Relaxed structures: amorphous Y0.7Al0.3O0.91N0.39 on 4H-SiC

The learned potential PET-MAD made the insulator by melting and quenching. DFT then relaxed each cell, the stacks only partly.

A cell of the glass alone (Al14N18O42Y32), relaxed in r2SCAN:
106
Lattice="11.6262 -0.286 -0.1608 -0.286 11.6452 0.1178 -0.1608 0.1178 11.5856" pbc="T T T"
Y 4.938 2.663 -0.036
Y 8.393 1.366 0.091
O 8.989 3.606 0.083
O 10.722 1.325 0.19
Y 2.967 8.696 0.202
O 1.195 3.584 0.285
O 7.32 5.86 0.459
O 3.95 4.628 0.575
Al 0.675 7.279 0.627
O 3.716 10.658 0.626
Al 3.036 0.425 0.742
O 10.771 6.132 0.851
O 6.745 2.775 0.965
Y 8.998 7.737 1.089
O 1.285 0.346 1.433
Al 2.308 4.495 1.362
Y 5.476 6.641 1.409
N 1.982 6.265 1.489
N 7.613 0.081 1.629
N 4.106 1.546 1.65
Y 5.755 10.147 1.642
N 1.092 8.688 1.756
O 7.027 8.303 1.918
O 4.258 8.474 2.036
Y 8.025 4.366 2.078
Y 11.529 2.17 2.168
O 9.842 9.465 2.24
Al 10.801 5.569 2.564
Y 6.175 1.401 2.856
O 1.942 3.486 2.853
Y 0.319 10.261 2.909
N 10.294 3.837 3.041
O 9.174 6.326 2.955
Al 1.659 7.356 3.037
O 6.278 5.664 3.203
Y 8.659 10.915 3.252
Al 3.677 9.572 3.482
Y 3.053 1.474 3.62
N 10.269 1.036 3.728
N 7.57 2.933 3.833
N 5.26 10.565 3.778
O 2.373 10.873 3.862
N 0.382 6.334 3.999
Y 7.564 7.55 3.994
Al 9.333 2.63 4.242
N 2.708 8.208 4.337
O 4.786 2.219 4.462
Y 5.828 4.076 4.737
Y 1.671 4.549 4.884
O 8.078 9.579 4.917
Y 10.273 5.405 5.249
O -0.193 10.294 5.232
O 1.684 2.175 5.282
O 6.048 7.686 5.46
Y 11.151 0.414 5.681
O 3.686 4.972 5.651
O 8.87 6.973 5.838
Y 4.041 7.186 5.762
Y 1.976 9.748 5.947
Y 6.065 10.043 6.098
N 9.587 3.133 6.155
Y 9.805 9.048 6.243
N 0.382 5.054 6.723
N 6.568 4.42 6.821
O 4.053 9.256 6.782
Al 2.012 1.674 6.921
Al 7.981 3.317 7.15
Al 11.122 3.353 7.285
Y 7.08 6.712 7.267
N 9.57 11.062 7.337
O 1.904 11.586 7.319
O 0.367 1.991 7.498
O 1.206 8.43 7.512
O 5.895 0.052 7.726
Y 4.388 4.408 7.816
O 4.782 6.607 7.826
O 3.166 2.383 8.034
N 6.787 8.856 8.089
O 10.191 8.369 8.321
Y 0.95 6.426 8.47
Y 3.937 0.227 8.768
Y 9.995 1.116 8.788
N 7.914 2.479 8.76
Y 4.696 8.516 8.809
Al 6.812 1.013 8.931
O 8.314 6.046 8.973
N 11.068 3.167 9.124
Y 8.464 9.813 9.118
Y 0.662 9.769 9.186
N 2.562 5.12 9.324
Al 9.633 7.113 9.435
O 2.99 9.895 9.61
Y 1.608 3.13 9.659
O 10.925 6.003 9.702
O 8.096 0.085 9.874
O 5.434 1.294 10.046
O 5.209 4.532 9.955
O 11.083 11.159 10.045
Y 7.379 4.604 10.24
Al 3.831 5.584 10.532
O 0.949 8.166 10.632
O 9.018 8.258 10.623
O 2.102 1.143 10.764
O 4.31 7.282 10.873
Y 10.758 4.271 10.974
Al 0.342 0.756 11.41

A cell of the glass alone (Al14N18O42Y32), relaxed in r2SCAN:
106
Lattice="11.3382 -0.0425 -0.1676 -0.0425 11.8724 0.1103 -0.1676 0.1103 11.6707" pbc="T T T"
O 5.556 1.856 -0.038
Al 8.394 9.909 0.008
O 2.075 4.064 0.256
O 9.972 6.044 0.331
O 7.249 8.61 0.579
O 7.821 11.422 0.745
O 1.746 6.775 0.783
O 9.943 9.422 0.796
Y 9.081 4.097 0.853
Al 2.342 8.396 1.016
Y 5.916 6.717 1.317
O 4.14 8.199 1.313
Y 0.859 2.475 1.51
O 7.648 2.388 1.599
O 4.691 4.788 1.569
Y 5.747 10.408 1.567
O 3.494 1.673 1.666
Y 9.181 7.364 1.743
Y 2.381 11.381 1.748
Y 5.422 2.697 2.021
O 7.79 5.606 2.133
Y 2.656 5.399 2.225
O 10.341 3.193 2.369
N 1.723 9.303 2.517
Y 10.98 10.109 2.724
Y 8.447 0.621 2.776
N 0.534 0.372 2.901
O 4.074 10.795 2.912
O 1.724 3.722 3.032
O 10.846 7.386 3.05
O 6.253 8.701 3.202
N 6.635 11.455 3.449
Al 1.127 8.073 3.742
Y 3.982 8.712 3.662
O 9.048 10.15 3.76
N 2.522 6.962 3.925
O 4.925 2.158 4.124
Al 10.381 3.045 4.112
Al 7.289 9.857 4.116
Y 7.905 4.775 4.334
O 9 1.931 4.443
Y 2.846 2.844 4.601
Al 0.819 0.706 4.732
O 8.229 6.783 4.816
Y 4.798 11.687 4.875
O 0.453 2.432 5.147
O 3.614 4.793 5.122
N 9.958 4.49 5.16
Y 10.487 6.746 5.221
N 0.414 8.991 5.191
N 2.563 0.603 5.431
Al 2.672 6.193 5.524
N 4.074 9.654 5.698
Al 5.507 2.401 5.792
O 7.499 9.599 5.871
Y 9.815 9.905 5.942
N 6.647 3.843 5.955
O 0.005 11.613 6.133
Y 1.962 10.248 6.356
N 6.174 0.857 6.539
Y 8.198 2.005 6.493
O 1.146 5.906 6.47
Y 7.526 7.553 6.699
N 3.977 2.754 6.859
O 3.76 6.872 6.857
Y -0.058 3.914 7.03
Y 4.858 4.794 7
Al 2.723 1.415 7.119
N 9.695 7.809 7.054
O 8.919 11.684 7.157
Al 4.209 8.649 7.253
Y 10.836 0.563 7.817
O 1.253 2.138 7.883
Y 7.039 10.961 7.9
O 5.833 8.749 8.048
N 9.767 2.531 8.059
Y 1.63 7.135 8.317
N 2.707 9.086 8.269
O 3.371 0.369 8.378
Al 9.674 6.728 8.567
Y 5.042 1.848 8.743
O 10.463 5.088 8.744
N 7.838 6.415 8.798
O 5.504 4.161 9.053
O 6.746 0.641 9.341
O 0.399 10.96 9.265
Al 9.634 3.622 9.51
O 11.113 7.44 9.515
O 2.237 5.492 9.56
Al 6.866 5.126 9.751
Y 6.8 8.054 9.946
N 8.417 9.741 9.893
Y 2.55 10.704 9.866
Y 1.313 2.702 10.098
O 3.469 2.604 10.219
O 7.997 3.806 10.344
Y 10.74 9.428 10.313
Y 3.929 4.747 10.785
N 5.846 6.166 10.923
N 10.674 3.343 11.044
Y 7.391 1.532 11.134
Y 0.348 5.673 11.111
O 1.683 1.079 11.466
O 1.531 9.602 11.464
Al 3.628 1.403 11.596
O 3.916 11.473 11.678

A cell of the glass alone (Al14N18O42Y32), relaxed in r2SCAN:
106
Lattice="11.5636 0.0875 0.1278 0.0875 11.5524 0.0166 0.1278 0.0166 11.5583" pbc="T T T"
O 0.101 0.808 0.051
O 0.214 9.403 0.135
Y 5.081 10.992 0.089
Al 4.037 2.312 0.159
O 2.954 0.862 0.251
O 0.424 3.346 0.695
N 9.07 1.436 0.758
O 7.838 6.211 0.794
O 5.522 8.702 0.807
Al 7.315 1.887 0.94
O 8.447 9.924 1.036
O 0.518 6.09 1.104
O 2.967 8.224 1.178
Y 10.364 11 1.383
O 3.543 3.168 1.672
Y 6.185 4.949 1.75
Y 1.609 1.808 1.88
Y 0.968 8.189 2.049
Al 11.586 4.687 2.056
Al 4.43 8.092 2.141
O 9.885 4.394 2.314
N 5.212 11.277 2.26
N 7.038 2.826 2.482
O 4.845 6.445 2.685
Y 8.962 6.398 2.755
Y 7.013 9.991 2.838
O 11.222 1.191 2.895
Y 9.314 2.407 3.036
O 11.065 9.802 3.025
Y 4.946 1.819 3.142
Y 3.186 4.968 3.207
O 2.16 9.822 3.29
Al 3.8 10.657 3.259
N 0.966 4.294 3.482
O 7.245 5.452 3.648
N 2.873 0.798 3.696
N 7.88 8.133 3.685
O 10.819 7.071 3.844
N 4.678 8.966 3.812
O 2.019 6.932 3.916
O 4.834 3.957 4.041
O 8.504 10.987 4.094
Y 0.649 11.183 4.158
Al 0.581 5.978 4.405
Y 6.148 7.197 4.59
Y 9.734 9.035 4.659
Y 6.962 3.669 4.869
Y 2.787 8.698 5.148
O 5.97 1.434 5.216
N 9.136 2.843 5.261
Al 2.747 0.932 5.527
Y 11.501 3.378 5.549
O 1.003 1.324 5.735
Y 7.674 0.102 5.938
N 0.319 5.428 6.124
N 11.456 10.299 6.085
O 3.251 10.83 6.196
O 3.472 2.293 6.399
Al 5.201 2.101 6.679
O 3.348 7.331 6.682
N 9.249 8.506 6.839
N 6.344 6.571 6.905
O 6.496 10.239 6.976
N 6.435 3.364 7.161
Y 10.122 6.437 7.309
O 9.125 0.495 7.535
Y 11.448 0.498 7.55
Al 10.767 9.332 7.46
Y 8.845 2.764 7.599
O 11.028 2.891 7.747
Al 4.741 6.994 7.679
Al 6.816 5.054 7.88
Y 1.712 6.163 7.91
O 0.258 7.932 7.869
O 8.608 4.971 7.964
Y 7.384 8.515 8.05
Y 4.568 10.5 7.996
O 4.967 1.11 8.178
Y 2.751 2.42 8.579
O 5.101 8.386 8.713
O 1.61 0.581 8.794
O 3.975 5.93 8.85
N 1.578 4.163 9.039
Al 11.357 4.073 9.114
O 10.733 10.279 9.056
N 10.874 5.851 9.357
O 8.077 1.862 9.487
Y 6.113 2.545 9.502
Y 8.804 11.448 9.739
N 6.569 4.854 9.757
O 8.735 7.61 9.817
O 7.105 10.126 10.028
Al 4.796 5.003 10.118
O 1.837 7.109 10.094
Y 11.306 7.952 10.128
O 3.688 10.151 10.183
N 3.981 3.347 10.251
O 10.262 3.384 10.34
Y 8.815 5.35 10.283
Y 3.804 7.897 10.636
Y 1.7 11.034 10.645
Y 1.991 5.017 11.028
Y 7.616 8.402 11.48
N 5.893 1.627 11.611
O 4.228 5.832 11.565
Al 10.729 2.349 11.657

A cell of the glass alone (Al14N18O42Y32), relaxed in r2SCAN:
106
Lattice="11.5252 -0.0832 -0.1116 -0.0832 11.4471 -0.236 -0.1116 -0.236 11.4671" pbc="T T T"
O 2.787 2.14 -0.065
N 1.437 4.62 -0.072
N 6.993 0.977 0.036
O 0.199 0.06 0.28
Y 4.186 6.019 0.317
Al 0.437 9.78 0.334
Y 7.625 10.455 0.322
N 5.658 9.128 0.479
Y 4.925 1.587 0.557
Y 7.992 5.907 0.748
N 10.286 6.274 0.694
Al 2.369 3.459 1.049
Y 8.037 2.374 1.444
Y 3.685 9.5 1.409
O 10.25 3.016 1.508
Y 0.964 6.177 1.559
O 2.834 7.348 1.567
O 5.876 6.316 1.737
O 7.91 8.216 1.741
O 0.316 9.11 1.936
O 9.025 0.245 2.013
Al 6.151 8.106 1.957
N 4.078 0.206 2.149
Y 11.222 1.161 2.08
N 3.402 4.577 2.205
O 1.702 2.408 2.351
O 7.905 4.407 2.419
O 6.053 2.302 2.507
Y 9.843 8.19 2.574
Y 5.614 4.428 2.934
Al 2.708 1.008 3.016
N 4.986 8.551 3.297
Y 9.913 4.101 3.538
O 0.463 5.153 3.479
N 1.261 0.09 3.59
Al 0.649 9.795 3.607
Y 3.44 7.092 3.829
O 9.732 6.532 3.887
Y 5.532 0.651 3.96
N 10.549 1.863 4.113
Y 2.173 3.851 4.124
O 6.969 10.569 4.094
N 10.416 9.728 4.23
Y 9.042 0.043 4.26
O 3.584 1.875 4.397
N 1.685 8.445 4.361
Al 0.522 1.126 4.992
O 5.098 4.911 4.981
Y 5.958 8.963 5.199
Al 8.737 6.352 5.34
Y 0.394 6.836 5.348
O 7.178 1.648 5.389
O 8.516 4.554 5.363
O 2.307 5.634 5.452
O 7.417 7.427 5.811
O 1.304 2.528 5.857
O 4.343 10.988 6.057
Y 6.549 3.658 6.195
O 4.123 7.808 6.156
Y 2.56 9.464 6.244
O 1.079 0.011 6.363
Y 10.811 10.052 6.521
O 9.728 0.528 6.583
Y 3.235 1.56 6.574
N 10.072 6.375 6.585
Al 8.068 1.135 6.844
Y 3.862 5.556 6.891
N 0.653 8.3 7.359
N 4.601 3.314 7.523
O 8.217 2.666 7.744
Y 9.416 4.588 7.662
O 7.198 5.15 7.724
O 9.255 8.928 7.833
Y -0.01 1.78 7.95
Al 10.552 7.536 7.875
N 7.314 0.012 8.023
Y 7.587 7.208 8.216
Y 5.124 10.759 8.285
O 2.992 9.951 8.446
O 2.017 1.694 8.517
Al 8.019 10.025 8.563
O 2.55 5.146 8.735
O 0.018 11.185 8.722
O 11.292 3.972 8.78
N 6.532 9.035 9.071
O 9.592 6.596 9.163
Y 2.132 8.116 9.316
Y 3.386 3.097 9.461
Y 6.453 4.333 9.627
Y 8.023 1.449 9.748
Al 1.076 5.051 9.67
O 4.336 0.777 9.804
O 10.275 1.616 9.959
O 8.849 10.745 9.977
Y 2.196 0.069 10.083
O 0.567 6.7 10.074
O 3.986 7.353 10.073
Al 10.584 -0.126 10.218
N 6.605 6.355 10.336
Al 5.657 7.967 10.345
Al 10.473 7.004 10.651
O 10.566 8.729 10.794
N 8.157 3.6 10.873
Y 10.409 3.637 11.043
O 4.797 3.777 11.011
O 1.947 9.489 11.102

A cell of the glass alone (Al14N18O42Y32), relaxed in r2SCAN:
106
Lattice="11.1741 0.0815 0.1032 0.0815 11.8556 0.1071 0.1032 0.1071 11.3912" pbc="T T T"
Y 10.83 0.815 0.197
O 3.162 10.409 0.2
Y 4.438 1.321 0.855
N 11.142 2.885 0.915
Al 10.519 9.527 0.872
O 4.679 5.633 1.023
O 0.136 5.903 1.032
Al 8.146 11.495 1.039
N 2.983 3.096 1.125
N 8.46 4.19 1.091
N 9.251 8.169 1.138
Al 7.623 2.436 1.244
Al 1.256 7.229 1.356
O 5.365 8.904 1.435
N 5.879 2.967 1.476
N 9.888 11.081 1.7
O 0.694 8.83 1.77
Al 4.396 4.041 1.876
Al 2.804 10.485 1.925
Al 9.748 3.235 2.078
O 1.443 11.647 2.131
Y 9.301 6.223 2.24
Y 1.408 4.241 2.3
Y 4.258 7.311 2.523
N 7.226 11.296 2.646
O 4.017 11.741 2.607
O 2.078 6.567 2.751
N 8.466 2.18 2.909
Al 11.06 11.54 3.009
O 3.107 9.256 3.183
Y 8.939 9.468 3.237
O 10.521 4.194 3.363
Y 5.505 10.098 3.511
Al 7.732 0.738 3.739
Y 6.739 3.719 3.679
N 4.43 4.366 3.723
Y 2.365 0.965 3.821
O 7.779 5.622 3.944
O 11.123 1.033 4.045
N 9.852 7.498 4.101
O 10.844 10.221 4.12
Y 0.87 8.165 4.151
N 1.642 3.072 4.314
O 5.38 7.61 4.272
O 6.401 1.641 4.64
Al 11.039 2.733 4.586
O 7.403 9.501 4.879
Al 3.249 3.607 5.032
O 8.556 0.283 5.299
Y 10.075 5.482 5.298
Y 7.529 7.39 5.297
Y 5.046 5.743 5.635
O 3.77 1.912 5.733
O 9.815 3.295 5.682
O 5.092 11.061 5.72
O 2.11 11.649 5.671
Al 5.252 0.97 5.814
O 0.636 6.396 5.958
Y 10.965 11.301 6.011
O 1.126 9.166 6.112
O 6.661 4.16 6.24
Y 7.991 2.37 6.436
N 3.394 4.647 6.532
Y 3.109 9.945 6.66
Y 7.422 10.746 6.713
O 9.012 6.511 6.872
O 11.203 1.347 6.999
N 6.154 7.029 7.09
O 9.572 10.013 7.164
O 6.257 1.044 7.29
Y 10.645 8.066 7.295
Y 2.116 1.163 7.431
Y 1.792 5.603 7.785
Y 7.506 5.527 8.223
O 8.823 0.534 8.284
Al 10.154 1.747 8.318
Y 4.519 3.651 8.312
O 2.237 11.015 8.273
O 9.015 3.096 8.395
Al 5.829 8.124 8.52
O 1.107 7.558 8.645
O 7.007 9.557 8.701
O 3.102 2.183 9.064
N 4.17 8.831 9.08
O 0.351 4.77 9.428
O 9.701 8.315 9.364
Y 9.294 10.459 9.371
Y 7.058 1.533 9.532
N 6.485 3.699 9.51
N 3.225 4.993 9.463
O 11.255 1.888 9.662
Y 2.161 9.523 9.906
N 6.257 6.92 9.973
O 8.862 5.865 10.195
Y 4.01 6.729 10.422
Y 11.024 6.812 10.374
Y 1.946 3.412 10.462
Y 9.733 3.802 10.475
O 5.531 0.433 10.631
Y 8.012 8.049 10.724
O 11.153 10.382 10.713
Y 5.41 10.13 10.843
O 7.855 10.407 11.121
O 2.1 7.593 11.211
Y 6.669 4.964 11.276
N 8.511 1.391 11.38

A cell of the glass alone (Al14N18O42Y32), relaxed in r2SCAN:
106
Lattice="11.8665 0.1615 -0.212 0.1615 11.4887 -0.2268 -0.212 -0.2268 11.2514" pbc="T T T"
O 9.293 4.288 -0.209
O 7.986 1.478 -0.106
O 1.001 8.371 0.086
O 1.611 11.482 0.26
N 6.249 4.491 0.44
Y 11.346 3.8 0.524
Al 4.502 4.925 0.517
Y 2.979 7.497 0.532
O 4.897 8.555 0.507
Al 9.626 1.117 0.566
Al 11.584 7.509 0.729
O 10.026 10.89 0.775
O 3.559 3.436 0.861
Y 5.46 2.254 1.094
Y 6.582 7.093 1.114
O 7.607 9.131 1.326
O 4.218 0.328 1.354
Y 0.315 10.108 1.507
Y 8.117 3.988 1.72
O 0.859 6.159 1.831
O 9.829 2.225 1.936
O 4.107 5.988 1.923
O 1.103 2.985 1.995
Y 5.487 10.097 2.107
Y 2.316 1.199 2.341
N 11.144 8.4 2.333
O 10.42 4.58 2.603
O 6.882 2.386 2.679
Y 2.554 4.441 2.668
O 7.957 6.026 2.685
N 2.448 8.318 2.789
Y 9.081 9.743 2.842
Al 0.887 7.49 3.152
N 1.304 11.131 3.186
O 6.012 7.958 3.409
Al 10.324 3.025 3.468
O 7.097 10.756 3.494
Y 10.218 6.475 3.61
Al 2.47 9.855 3.82
O 9.663 0.06 4.024
N 3.336 2.596 3.979
Y 4.001 7.181 3.991
N 4.2 10.438 3.996
Al 7.266 6.885 4.081
Y 7.75 1.223 4.325
O 8.672 8.01 4.347
O 11.633 2.547 4.493
O 8.895 3.15 4.527
O 0.364 6.982 4.747
Y 11.635 0.324 4.915
N 3.121 5.297 4.935
Y 5.041 3.983 5.334
Y 6.111 9.79 5.29
Y 3.739 0.821 5.391
Y 1.656 3.274 5.407
N 6.621 5.836 5.47
O 1.796 9.365 5.48
O 6.002 1.9 5.728
O 10.004 5.84 5.728
O 4.528 8.078 5.966
Al 0.665 8.096 6.117
O 1.651 1.188 6.279
Y 8.571 4.385 6.311
O 11.131 9.326 6.256
O 7.594 11.139 6.43
Y 9.27 7.965 6.589
Al 5.948 7.127 6.673
N 4.863 11.187 6.864
O 10.728 0.618 6.953
N 7.097 8.476 7.022
Y 3.329 9.599 7.105
Al 6.181 0.83 7.156
Y 3.008 5.806 7.278
O 4.617 4.147 7.401
Al 10.749 10.596 7.539
N 1.533 3.926 7.582
Y 11.571 5.369 7.614
N 1.122 7.179 7.647
O 10.243 3.475 7.674
Y 0.238 1.937 7.915
Al 7.728 10.006 7.883
O 5.003 6.736 8.11
O 10.074 6.789 8.219
O 7.765 4.463 8.426
N 9.468 9.63 8.381
O 7.036 1.534 8.533
O 0.174 10.486 9.032
Y 11.529 8.346 9.12
Y 5.734 4.951 9.223
O 3.506 9.534 9.25
Y 8.849 2.637 9.306
Y 5.494 8.445 9.534
N 6.85 10.266 9.5
O 1.558 1.395 9.661
Y 2.142 3.717 9.86
Y 8.894 5.947 9.866
Al 6.593 0.566 9.968
O 0.162 4.408 10.171
O 4.999 1.197 10.338
N 3.5 5.474 10.312
N 7.027 7.003 10.287
Al 0.23 0.363 10.414
Y 3.236 -0.069 10.468
N 10.619 1.548 10.523
Y 8.557 9.181 10.698
N 10.095 7.535 10.797
